Relaxed surfaces of Zr3B4Cd2 (P-3m1)

Miller indices refer to the conventional cell with roughly a = 3.2 Å, c = 14.4 Å. A slab's termination, or an adsorbate's site, needn't be the most stable one. Unless it was free, the lattice is the bulk crystal's, which may come from another functional.

A (0001) slab (4 B, 2 Cd and 3 Zr atoms), relaxed in r2SCAN:
9
Lattice="3.1857 0 0 -1.5928 2.7589 0 0 0 27.0633" pbc="T T F"
Cd 1.593 0.92 7.489
Zr 0 0 10.053
B 0 1.839 11.748
B 1.593 0.92 11.755
Zr 0 0 13.532
B 1.593 0.92 15.316
B 0 1.839 15.308
Zr 0 0 17.011
Cd 0 1.839 19.574
